Relaxed surfaces of AlFe3 (Pm-3n)

Miller indices refer to the conventional cell with roughly a = 4.6 Å. A slab's termination, or an adsorbate's site, needn't be the most stable one. Unless it was free, the lattice is the bulk crystal's, which may come from another functional.

A (100) slab (12 Al and 36 Fe atoms, net moment 91.6 μB), relaxed in r2SCAN:
48
Lattice="6.5279 0 0 0 6.5279 0 0 0 27.9878" pbc="T T F"
Fe 1.632 1.632 7.083
Al 6.488 3.303 8.095
Al 3.303 6.488 8.095
Fe 5.751 0.86 8.403
Fe 4.041 2.404 8.403
Fe 2.404 4.041 8.403
Fe 0.86 5.751 8.403
Fe 4.896 4.896 9.234
Fe 1.632 1.632 9.344
Fe 4.081 0.808 10.508
Fe 5.71 2.456 10.508
Fe 0.808 4.081 10.508
Fe 2.456 5.71 10.508
Al 3.265 3.265 10.626
Al 6.527 6.527 10.626
Fe 4.896 4.896 11.629
Fe 1.632 1.632 11.697
Al 6.526 3.266 12.81
Al 3.266 6.526 12.81
Fe 5.711 0.817 12.877
Fe 4.081 2.446 12.877
Fe 2.446 4.081 12.877
Fe 0.817 5.711 12.877
Fe 1.632 1.632 14.013
Fe 4.896 4.896 13.975
Fe 4.081 0.817 15.11
Fe 5.71 2.447 15.11
Fe 0.817 4.081 15.11
Fe 2.447 5.71 15.11
Al 0.002 0.002 15.178
Al 3.262 3.262 15.178
Fe 4.896 4.896 16.29
Fe 1.632 1.632 16.359
Al 3.263 0.001 17.362
Al 0.001 3.263 17.362
Fe 5.72 0.817 17.48
Fe 4.072 2.446 17.48
Fe 2.446 4.072 17.48
Fe 0.817 5.72 17.48
Fe 4.896 4.896 18.644
Fe 1.632 1.632 18.754
Fe 4.124 0.777 19.585
Fe 5.668 2.487 19.585
Fe 0.777 4.124 19.585
Fe 2.487 5.668 19.585
Al 0.039 0.039 19.892
Al 3.224 3.224 19.892
Fe 4.896 4.896 20.904

A (100) slab (6 Al and 18 Fe atoms, net moment 45.4 μB), relaxed in r2SCAN with the first 8 atoms held:
24
Lattice="4.6159 0 0 0 4.6159 0 0 0 26.8338" pbc="T T F"
Al 0 0 11.686
Fe 2.308 1.154 11.686
Fe 2.308 3.462 11.686
Fe 0 2.308 12.84
Fe 1.154 0 13.994
Fe 3.462 0 13.994
Al 2.308 2.308 13.994
Fe 0 2.308 15.148
Al 0 0 6.971
Fe 2.308 1.139 7.288
Fe 2.308 3.477 7.288
Fe 0 2.308 8.062
Fe 1.147 0 9.376
Fe 3.469 0 9.376
Al 2.308 2.308 9.458
Fe 0 2.308 10.488
Al 0 0 16.251
Fe 2.308 1.156 16.316
Fe 2.308 3.46 16.316
Fe 0 2.308 17.51
Fe 1.135 0 18.525
Fe 3.48 0 18.525
Al 2.308 2.308 18.652
Fe 0 2.308 19.759

A (211) slab (12 Al and 36 Fe atoms, net moment 92.3 μB), relaxed in r2SCAN:
48
Lattice="6.5279 0 0 0 7.995 0 0 0 24.5044" pbc="T T F"
Fe 1.032 2.317 7.274
Fe 5.495 6.314 7.274
Al 3.368 1.177 7.468
Fe 5.047 3.121 7.533
Al 3.16 5.175 7.468
Fe 1.481 7.119 7.533
Fe 5.887 0.766 8.141
Fe 0.641 4.764 8.141
Fe 2.405 3.329 8.963
Fe 4.123 7.326 8.963
Fe 1.645 0.666 9.32
Fe 4.883 4.664 9.32
Al 0.015 2.714 9.58
Al 6.513 6.711 9.58
Fe 4.09 1.987 9.846
Fe 2.438 5.984 9.846
Fe 5.697 0.697 10.903
Fe 0.831 4.695 10.903
Fe 1.683 1.955 11.324
Al 3.263 3.956 11.267
Fe 4.845 5.952 11.324
Al 3.265 7.953 11.267
Fe 5.704 3.382 11.846
Fe 0.824 7.38 11.846
Fe 4.088 1.948 12.658
Fe 2.44 5.946 12.658
Al 0.001 1.374 13.237
Fe 1.581 3.375 13.18
Al -0.001 5.372 13.237
Fe 4.947 7.373 13.18
Fe 2.433 0.635 13.601
Fe 4.095 4.633 13.601
Fe 5.702 3.343 14.658
Fe 0.826 7.341 14.658
Al 3.249 2.616 14.924
Al 3.279 6.614 14.924
Fe 4.909 0.666 15.184
Fe 1.619 4.664 15.184
Fe 0.859 2.001 15.541
Fe 5.669 5.999 15.541
Fe 2.623 0.566 16.364
Fe 3.905 4.564 16.364
Al 0.104 0.155 17.036
Fe 4.745 2.209 16.971
Al 6.424 4.153 17.036
Fe 1.783 6.206 16.971
Fe 2.232 3.013 17.231
Fe 4.296 7.011 17.231

A (210) slab (20 Al and 60 Fe atoms, net moment 153.8 μB), relaxed in r2SCAN:
80
Lattice="4.6159 0 0 0 20.6431 0 0 0 24.4615" pbc="T T F"
Al 0 20.557 7.159
Fe 0 4.255 7.742
Fe 0 14.662 7.747
Al 2.308 2.963 7.948
Al 2.308 13.42 7.9
Fe 2.308 10.592 8.03
Fe 2.308 0.268 8.075
Fe 2.308 15.979 8.121
Fe 2.308 5.519 8.151
Fe 1.176 8.278 8.333
Fe 3.44 8.278 8.333
Fe 1.171 18.592 8.317
Fe 3.445 18.592 8.317
Fe 0 2.064 8.586
Fe 0 12.479 8.588
Al 0 6.213 9.226
Al 0 16.554 9.289
Fe 0 10.284 9.481
Fe 0 20.624 9.688
Fe 2.308 11.874 9.979
Fe 2.308 1.506 10.079
Fe 1.161 4.079 10.137
Fe 3.455 4.079 10.137
Fe 1.162 14.401 10.131
Fe 3.454 14.401 10.131
Fe 2.308 6.734 10.155
Fe 2.308 17.06 10.196
Al 2.308 9.34 10.279
Al 2.308 19.613 10.306
Fe 0 8.292 10.725
Fe 0 18.598 10.787
Al 0 12.302 11.117
Al 0 2.035 11.165
Fe 0 6.225 11.788
Fe 0 16.56 11.843
Fe 2.308 12.921 12.113
Fe 1.146 0.011 12.235
Fe 3.47 0.011 12.235
Fe 2.308 2.597 12.171
Al 2.308 5.161 12.231
Fe 1.146 10.31 12.226
Fe 3.47 10.31 12.226
Al 2.308 15.482 12.231
Fe 2.308 7.725 12.291
Fe 2.308 18.044 12.348
Fe 0 14.405 12.618
Fe 0 4.097 12.674
Al 0 8.287 13.296
Al 0 18.663 13.345
Fe 0 2.029 13.736
Fe 0 12.366 13.674
Al 2.308 0.982 14.182
Al 2.308 11.352 14.155
Fe 2.308 3.588 14.306
Fe 1.161 6.242 14.325
Fe 3.455 6.242 14.325
Fe 2.308 13.904 14.265
Fe 1.162 16.564 14.33
Fe 3.454 16.564 14.33
Fe 2.308 8.815 14.382
Fe 2.308 19.091 14.483
Fe 0 10.34 14.773
Fe 0 0.038 14.98
Al 0 4.108 15.235
Al 0 14.411 15.173
Fe 0 8.257 15.876
Fe 0 18.485 15.873
Fe 1.176 2.044 16.129
Fe 3.44 2.044 16.129
Fe 1.171 12.373 16.144
Fe 3.445 12.373 16.144
Fe 2.308 4.803 16.311
Fe 2.308 14.985 16.341
Fe 2.308 10.054 16.386
Fe 2.308 20.373 16.431
Al 2.308 7.358 16.514
Al 2.308 17.544 16.562
Fe 0 6.067 16.719
Fe 0 16.302 16.714
Al 0 10.408 17.302

A (110) slab (8 Al and 24 Fe atoms, net moment 61.9 μB), relaxed in r2SCAN with the first 12 atoms held:
32
Lattice="4.6159 0 0 0 6.5279 0 0 0 26.3798" pbc="T T F"
Fe 0 4.08 11.15
Fe 2.308 5.712 11.15
Al 0 0 11.966
Al 2.308 3.264 11.966
Fe 2.308 0.816 12.782
Fe 0 2.448 12.782
Fe 1.154 4.896 13.598
Fe 3.462 4.896 13.598
Fe 0 0.816 14.414
Fe 2.308 2.448 14.414
Al 2.308 0 15.23
Al 0 3.264 15.23
Fe 1.154 4.896 7.364
Fe 3.462 4.896 7.364
Fe 0 0.847 7.75
Fe 2.308 2.417 7.75
Al 2.308 0.119 8.739
Al 0 3.145 8.739
Fe 2.308 4.048 9.472
Fe 0 5.744 9.472
Fe 1.154 1.632 10.398
Fe 3.462 1.632 10.398
Fe 2.308 4.086 16.073
Fe 0 5.705 16.073
Fe 1.154 1.632 16.89
Fe 3.462 1.632 16.89
Fe 0 3.986 17.648
Fe 2.308 5.805 17.648
Al 2.308 3.432 18.583
Al 0 6.36 18.583
Fe 2.308 1.034 19.207
Fe 0 2.23 19.207

A (111) slab (16 Al and 48 Fe atoms, net moment 124.1 μB), relaxed in r2SCAN:
64
Lattice="6.5279 0 0 0 11.3067 0 0 0 24.8" pbc="T T F"
Fe 5.118 0.355 7.271
Fe 1.078 1.173 7.295
Fe 0.496 9.886 7.262
Al 3.391 2.213 7.772
Al 6.42 7.434 7.773
Fe 1.295 3.916 8.309
Fe 2.71 8.059 8.319
Fe 2.451 10.763 8.409
Fe 5.453 4.936 8.468
Fe 4.913 9.606 8.487
Fe 5.898 2.282 8.567
Al 3.111 5.6 9.071
Al 0.097 11.301 9.304
Fe 0.902 8.876 9.627
Fe 4.1 0.516 9.697
Fe 1.69 2.002 9.703
Fe 0.66 6.027 9.687
Fe 4.784 7.543 9.693
Fe 4.177 3.323 9.854
Al 3.274 9.445 10.438
Al 0.012 3.767 10.557
Fe 2.373 7.055 11.023
Fe 1.77 0.058 11.112
Fe 5.703 1.445 11.131
Fe 2.443 4.248 11.128
Fe 4.817 5.646 11.054
Fe 5.729 9.782 11.066
Al 6.487 7.473 11.684
Al 3.298 1.932 11.776
Fe 4.077 7.962 12.341
Fe 1.574 9.382 12.324
Fe 0.876 2.308 12.445
Fe 4.14 10.883 12.355
Fe 4.838 3.809 12.476
Fe 0.813 5.229 12.459
Al 0.035 11.259 13.024
Al 3.223 5.718 13.116
Fe 2.439 0.439 13.669
Fe 5.034 1.827 13.688
Fe 2.466 3.409 13.734
Fe 1.553 7.545 13.746
Fe 5.707 8.943 13.672
Fe 5.637 6.136 13.777
Al 3.275 9.424 14.243
Al 0.01 3.746 14.362
Fe 0.913 9.869 14.946
Fe 0.836 1.369 15.103
Fe 1.52 5.648 15.107
Fe 3.924 7.164 15.113
Fe 4.954 11.19 15.098
Fe 4.166 4.315 15.173
Al 3.361 1.89 15.496
Al 6.375 7.591 15.729
Fe 2.634 10.909 16.233
Fe 1.649 3.585 16.313
Fe 2.189 8.255 16.332
Fe 5.715 2.428 16.391
Fe 5.974 5.132 16.481
Fe 4.559 9.275 16.491
Al 3.156 5.757 17.027
Al 0.127 10.979 17.028
Fe 4.342 0.711 17.505
Fe 1.854 1.529 17.529
Fe 3.76 3.305 17.538

A (321) slab (18 Al and 54 Fe atoms, net moment 139.5 μB), relaxed in r2SCAN with the first 26 atoms held:
72
Lattice="7.995 0 0 2.665 9.9715 0 0 0 25.2429" pbc="T T F"
Fe 7.329 4.452 10.771
Fe 5.996 6.944 10.771
Fe 1.999 1.068 11.079
Fe 3.331 6.054 11.079
Al 3.998 8.547 11.079
Al 7.995 8.547 11.079
Fe 7.329 0.178 11.388
Fe 5.996 2.671 11.388
Fe 4.664 0.89 12.005
Fe 3.331 3.383 12.005
Fe 0.666 2.493 12.313
Al 1.333 4.986 12.313
Al 5.33 4.986 12.313
Fe 1.999 7.479 12.313
Fe 7.329 6.588 12.621
Fe 5.996 9.081 12.621
Fe 4.664 7.301 13.238
Fe 3.331 9.793 13.238
Al 2.665 1.425 13.547
Al 6.663 1.425 13.547
Fe 7.329 3.917 13.547
Fe 8.661 8.903 13.547
Fe 4.664 3.027 13.855
Fe 3.331 5.52 13.855
Fe 1.999 3.739 14.472
Fe 8.661 6.232 14.472
Fe 2.976 7.978 7.296
Al 8.881 9.231 7.342
Al 5.333 9.386 7.432
Fe 7.539 1.478 7.511
Fe 8.753 6.614 7.531
Fe 4.525 1.157 7.667
Fe 3.762 3.479 7.809
Fe 8.494 4.024 8.267
Fe 2.071 1.798 8.389
Al 6.496 5.598 8.504
Al 2.79 5.712 8.601
Fe 6.094 3.018 8.69
Fe 7.208 8.006 8.681
Fe 4.651 7.436 8.894
Fe 3.367 9.857 8.958
Fe 5.943 0.566 9.509
Fe 9.992 8.045 9.545
Al 4.001 2.132 9.942
Al 8.031 2.13 9.927
Fe 4.692 4.553 9.893
Fe 6.018 9.62 9.872
Fe 2.001 3.77 10.089
Fe 8.647 6.227 10.086
Al 2.692 7.803 14.692
Al 6.613 7.836 14.698
Fe 5.933 5.372 14.824
Fe 4.688 0.352 14.894
Fe 0.645 1.973 15.085
Fe 4.686 9.421 15.19
Fe 7.398 0.089 15.548
Fe 6.02 2.592 15.795
Fe 3.21 1.884 15.872
Al 7.993 4.334 15.989
Al 3.938 4.331 16.058
Fe 4.598 6.933 16.091
Fe 8.621 8.173 16.095
Fe 2.072 6.033 16.424
Fe 7.083 6.555 16.836
Fe 6.297 9.076 16.924
Fe 2.947 8.496 17.134
Fe 1.888 3.314 17.166
Al 1.534 0.779 17.321
Al 5.856 0.329 17.423
Fe 7.555 2.309 17.55
Fe 5.963 4.36 17.478
Fe 4.466 2.363 17.72

A (310) slab (14 Al and 42 Fe atoms, net moment 107.9 μB), relaxed in r2SCAN with the first 22 atoms held:
56
Lattice="4.6159 0 0 0 14.5968 0 0 0 24.3578" pbc="T T F"
Al 2.308 4.379 10.354
Al 0 11.677 10.354
Fe 0 3.284 10.719
Fe 2.308 6.933 10.719
Fe 1.154 9.488 11.084
Fe 3.462 9.488 11.084
Fe 0 1.095 11.449
Fe 2.308 12.042 11.449
Al 2.308 0 11.814
Al 0 7.298 11.814
Fe 2.308 2.554 12.179
Fe 0 13.502 12.179
Fe 1.154 5.109 12.544
Fe 3.462 5.109 12.544
Fe 2.308 7.663 12.909
Fe 0 11.313 12.909
Al 0 2.919 13.274
Al 2.308 10.218 13.274
Fe 0 9.123 13.639
Fe 2.308 12.772 13.639
Fe 1.154 0.73 14.003
Fe 3.462 0.73 14.003
Fe 0 14.398 7.179
Al 2.308 13.147 7.341
Al 0 5.839 7.51
Fe 2.308 1.05 7.751
Fe 0 12.254 7.993
Fe 1.169 3.684 8.274
Fe 3.447 3.684 8.274
Fe 2.308 6.037 8.471
Fe 0 9.936 8.627
Al 2.308 8.685 8.802
Al 0 1.513 8.915
Fe 2.308 11.259 9.099
Fe 0 7.688 9.294
Fe 1.156 13.899 9.635
Fe 3.459 13.899 9.635
Fe 2.308 1.843 9.948
Fe 0 5.483 10.021
Fe 0 6.925 14.365
Fe 2.308 3.242 14.47
Al 2.308 5.791 14.605
Al 0 13.105 14.675
Fe 0 4.721 15.205
Fe 2.308 8.406 15.21
Fe 1.162 10.964 15.333
Fe 3.454 10.964 15.333
Fe 0 2.438 15.765
Fe 2.308 13.501 15.882
Al 2.308 1.432 16.332
Al 0 8.862 16.274
Fe 0 0.199 16.394
Fe 2.308 4.21 16.597
Fe 1.154 6.573 16.64
Fe 3.462 6.573 16.64
Fe 2.308 9.796 17.091

A (221) slab (14 Al and 42 Fe atoms, net moment 108.5 μB), relaxed in r2SCAN with the first 20 atoms held:
56
Lattice="6.5279 0 0 3.264 9.7919 0 0 0 24.5258" pbc="T T F"
Fe 7.344 2.992 10.532
Al 6.528 5.44 10.532
Fe 5.712 7.888 10.532
Fe 4.896 1.632 10.917
Fe 0.816 0.272 11.301
Fe 2.448 5.168 11.301
Al 3.264 7.616 11.301
Fe 4.896 3.808 11.686
Al 3.264 0 12.071
Fe 2.448 2.448 12.071
Fe 7.344 7.344 12.071
Fe 4.896 5.984 12.455
Al 6.528 2.176 12.84
Fe 7.344 4.624 12.84
Fe 8.976 9.52 12.84
Fe 4.896 8.16 13.225
Fe 4.08 1.904 13.609
Al 3.264 4.352 13.609
Fe 2.448 6.8 13.609
Fe 1.632 0.544 13.994
Fe 1.592 0.267 7.334
Fe 3.743 4.1 7.511
Al 3.266 6.615 7.493
Fe 8.806 9.074 7.521
Fe 1.672 2.58 7.995
Fe 4.031 1.41 8.095
Fe 5.934 5.983 8.118
Al 6.526 8.54 8.263
Fe 1.677 4.806 8.72
Fe 5.654 3.646 8.923
Al 6.43 1.144 9.008
Fe 3.989 8.499 9
Fe 8.165 7.014 9.431
Fe 2.464 0.793 9.713
Fe 4.151 5.724 9.709
Al 3.303 3.238 9.834
Fe 8.158 9.223 10.162
Al 6.493 6.535 14.361
Fe 7.305 9.009 14.436
Fe 5.69 4.001 14.504
Fe 1.584 2.772 14.704
Fe 5.801 1.235 15.036
Al 3.287 8.654 15.047
Fe 4.14 6.264 15.287
Fe 8.191 5.04 15.408
Al 3.244 1.214 15.952
Fe 3.809 3.677 15.966
Fe 5.64 8.375 15.993
Fe 8.061 7.277 16.251
Fe 5.929 5.265 16.626
Fe 0.924 0.607 16.664
Fe 8.334 9.558 16.93
Fe 1.662 3.197 17.037
Al 5.761 2.622 17.055
Fe 3.672 7.974 17.411
Al 3.054 5.487 17.47
